Relaxed surfaces of Rh4BiTe7 (R3)

Miller indices refer to the conventional cell with roughly a = 9.2 Å, c = 11.3 Å. A slab's termination, or an adsorbate's site, needn't be the most stable one. Unless it was free, the lattice is the bulk crystal's, which may come from another functional.

A (10-11) slab (2 Bi, 8 Rh and 14 Te atoms), relaxed in RPBE with the first 16 atoms held:
24
Lattice="6.6005 0 0 -0.0644 6.6002 0 0 0 26.0897" pbc="T T F"
Te 3.956 4.199 5.896
Te 5.437 0.962 6.01
Rh 6.25 3.286 6.99
Rh 3.138 6.509 6.986
Te 0.599 5.746 7.506
Bi 2.247 2.429 7.571
Te 5.566 2.323 9.277
Te 3.963 5.61 9.264
Rh 6.417 6.48 10.127
Rh 3.154 3.187 10.172
Te 2.333 0.738 11.01
Te 0.712 4.035 10.988
Te 5.636 0.767 12.58
Te 4.003 4.042 12.589
Rh 6.435 3.216 13.42
Rh 3.156 6.467 13.422
Te 0.706 5.665 14.201
Bi 2.302 2.338 14.285
Te 5.666 2.536 16.015
Te 4.005 5.844 16.02
Rh 0.01 0.062 16.524
Rh 3.159 3.378 16.648
Te 0.824 4.333 17.545
Te 2.281 1.026 17.568

A (10-11) slab with C added as an adsorbate (2 Bi, 1 C, 8 Rh and 14 Te atoms), relaxed in RPBE with the first 16 atoms held:
25
Lattice="6.6005 0 0 -0.0644 6.6002 0 0 0 26.0897" pbc="T T F"
Te 2.283 1.028 5.992
Te 0.825 4.329 6.009
Rh 3.16 3.382 6.917
Rh 0.006 0.065 7.025
Te 5.667 2.538 7.56
Te 4.003 5.849 7.556
Bi 2.312 2.334 9.277
Te 0.715 5.638 9.314
Rh 6.435 3.216 10.17
Rh 3.156 6.467 10.167
Te 5.636 0.767 11.01
Te 4.003 4.042 11.001
Te 2.333 0.738 12.58
Te 0.712 4.035 12.602
Rh 3.154 3.187 13.417
Rh 6.417 6.48 13.463
Te 5.569 2.354 14.229
Te 3.96 5.615 14.349
Bi 2.231 2.42 15.959
Te 0.599 5.765 16.02
Rh 6.017 3.418 16.55
Rh 3.08 6.429 16.625
C 4.091 3.072 17.188
Te 5.035 1.238 17.832
Te 4.128 4.732 18.432

A (10-11) slab with C added as an adsorbate (2 Bi, 1 C, 8 Rh and 14 Te atoms), relaxed in RPBE with the first 16 atoms held:
25
Lattice="6.6005 0 0 -0.0644 6.6002 0 0 0 26.0897" pbc="T T F"
Te 3.956 4.199 5.896
Te 5.437 0.962 6.01
Rh 6.25 3.286 6.99
Rh 3.138 6.509 6.986
Te 0.599 5.746 7.506
Bi 2.247 2.429 7.571
Te 5.566 2.323 9.277
Te 3.963 5.61 9.264
Rh 6.417 6.48 10.127
Rh 3.154 3.187 10.172
Te 2.333 0.738 11.01
Te 0.712 4.035 10.988
Te 5.636 0.767 12.58
Te 4.003 4.042 12.589
Rh 6.435 3.216 13.42
Rh 3.156 6.467 13.422
Te 0.71 5.638 14.187
Bi 2.352 2.343 14.425
Te 4.067 5.764 15.852
Te 5.791 2.506 15.976
Rh 6.532 6.55 16.477
Rh 3.321 3.408 16.733
C 1.361 0.155 17.758
Te 1.2 4.594 17.978
Te 3.14 1.182 18.059

A (10-11) slab with C added as an adsorbate (2 Bi, 1 C, 8 Rh and 14 Te atoms), relaxed in RPBE with the first 16 atoms held:
25
Lattice="6.6005 0 0 -0.0644 6.6002 0 0 0 26.0897" pbc="T T F"
Te 2.283 1.028 5.992
Te 0.825 4.329 6.009
Rh 3.16 3.382 6.917
Rh 0.006 0.065 7.025
Te 5.667 2.538 7.56
Te 4.003 5.849 7.556
Bi 2.312 2.334 9.277
Te 0.715 5.638 9.314
Rh 6.435 3.216 10.17
Rh 3.156 6.467 10.167
Te 5.636 0.767 11.01
Te 4.003 4.042 11.001
Te 2.333 0.738 12.58
Te 0.712 4.035 12.602
Rh 3.154 3.187 13.417
Rh 6.417 6.48 13.463
Te 5.572 2.326 14.22
Te 3.934 5.619 14.381
Bi 2.192 2.338 15.938
Te 0.511 5.701 16.007
Rh 6.223 3.229 16.548
Rh 3.009 6.471 16.663
C 4.925 3.265 17.9
Te 5.083 1.112 17.985
Te 3.098 4.279 18.139

A (10-11) slab with C added as an adsorbate (2 Bi, 1 C, 8 Rh and 14 Te atoms), relaxed in RPBE with the first 16 atoms held:
25
Lattice="6.6005 0 0 -0.0644 6.6002 0 0 0 26.0897" pbc="T T F"
Te 2.283 1.028 5.992
Te 0.825 4.329 6.009
Rh 3.16 3.382 6.917
Rh 0.006 0.065 7.025
Te 5.667 2.538 7.56
Te 4.003 5.849 7.556
Bi 2.312 2.334 9.277
Te 0.715 5.638 9.314
Rh 6.435 3.216 10.17
Rh 3.156 6.467 10.167
Te 5.636 0.767 11.01
Te 4.003 4.042 11.001
Te 2.333 0.738 12.58
Te 0.712 4.035 12.602
Rh 3.154 3.187 13.417
Rh 6.417 6.48 13.463
Te 5.564 2.344 14.254
Te 3.949 5.626 14.266
Bi 2.23 2.544 16.036
Te 0.469 5.718 16.031
Rh 6.196 3.279 16.6
Rh 3.014 6.549 17.069
Te 5.622 0.995 17.717
Te 3.973 4.098 17.878
C 2.305 0.495 18.46

A (10-11) slab (2 Bi, 8 Rh and 14 Te atoms), relaxed in RPBE with the first 16 atoms held:
24
Lattice="6.6005 0 0 -0.0644 6.6002 0 0 0 26.0897" pbc="T T F"
Te 2.283 1.028 5.992
Te 0.825 4.329 6.009
Rh 3.16 3.382 6.917
Rh 0.006 0.065 7.025
Te 5.667 2.538 7.56
Te 4.003 5.849 7.556
Bi 2.312 2.334 9.277
Te 0.715 5.638 9.314
Rh 6.435 3.216 10.17
Rh 3.156 6.467 10.167
Te 5.636 0.767 11.01
Te 4.003 4.042 11.001
Te 2.333 0.738 12.58
Te 0.712 4.035 12.602
Rh 3.154 3.187 13.417
Rh 6.417 6.48 13.463
Te 5.569 2.351 14.243
Te 3.956 5.632 14.277
Bi 2.242 2.436 16.01
Te 0.593 5.752 16.065
Rh 6.238 3.291 16.553
Rh 3.133 6.515 16.569
Te 5.425 0.976 17.538
Te 3.959 4.212 17.659

A (10-11) slab with CH3 added as an adsorbate (2 Bi, 1 C, 3 H, 8 Rh and 14 Te atoms), relaxed in RPBE with the first 16 atoms held:
28
Lattice="6.6005 0 0 -0.0644 6.6002 0 0 0 26.0897" pbc="T T F"
Te 2.283 1.028 5.992
Te 0.825 4.329 6.009
Rh 3.16 3.382 6.917
Rh 0.006 0.065 7.025
Te 5.667 2.538 7.56
Te 4.003 5.849 7.556
Bi 2.312 2.334 9.277
Te 0.715 5.638 9.314
Rh 6.435 3.216 10.17
Rh 3.156 6.467 10.167
Te 5.636 0.767 11.01
Te 4.003 4.042 11.001
Te 2.333 0.738 12.58
Te 0.712 4.035 12.602
Rh 3.154 3.187 13.417
Rh 6.417 6.48 13.463
Te 5.569 2.337 14.233
Te 3.937 5.649 14.297
Bi 2.252 2.409 15.987
Te 0.57 5.709 16.034
Rh 6.235 3.248 16.55
Rh 3.086 6.493 16.732
Te 5.487 0.913 17.529
Te 3.958 4.122 17.7
C 2.472 0.274 18.752
H 2.077 1.293 18.856
H 1.616 6.153 18.996
H 3.296 0.143 19.466

A (10-11) slab with CH3 added as an adsorbate (2 Bi, 1 C, 3 H, 8 Rh and 14 Te atoms), relaxed in RPBE with the first 16 atoms held:
28
Lattice="6.6005 0 0 -0.0644 6.6002 0 0 0 26.0897" pbc="T T F"
Te 3.956 4.199 5.896
Te 5.437 0.962 6.01
Rh 6.25 3.286 6.99
Rh 3.138 6.509 6.986
Te 0.599 5.746 7.506
Bi 2.247 2.429 7.571
Te 5.566 2.323 9.277
Te 3.963 5.61 9.264
Rh 6.417 6.48 10.127
Rh 3.154 3.187 10.172
Te 2.333 0.738 11.01
Te 0.712 4.035 10.988
Te 5.636 0.767 12.58
Te 4.003 4.042 12.589
Rh 6.435 3.216 13.42
Rh 3.156 6.467 13.422
Te 0.698 5.681 14.214
Bi 2.302 2.33 14.267
Te 5.662 2.506 15.979
Te 3.983 5.783 15.979
Rh 3.157 3.326 16.641
Rh 6.56 0.008 16.685
Te 2.343 0.952 17.543
Te 0.83 4.234 17.574
C 5.903 0.337 18.719
H 5.516 1.356 18.836
H 5.044 6.217 18.947
H 0.127 0.187 19.428
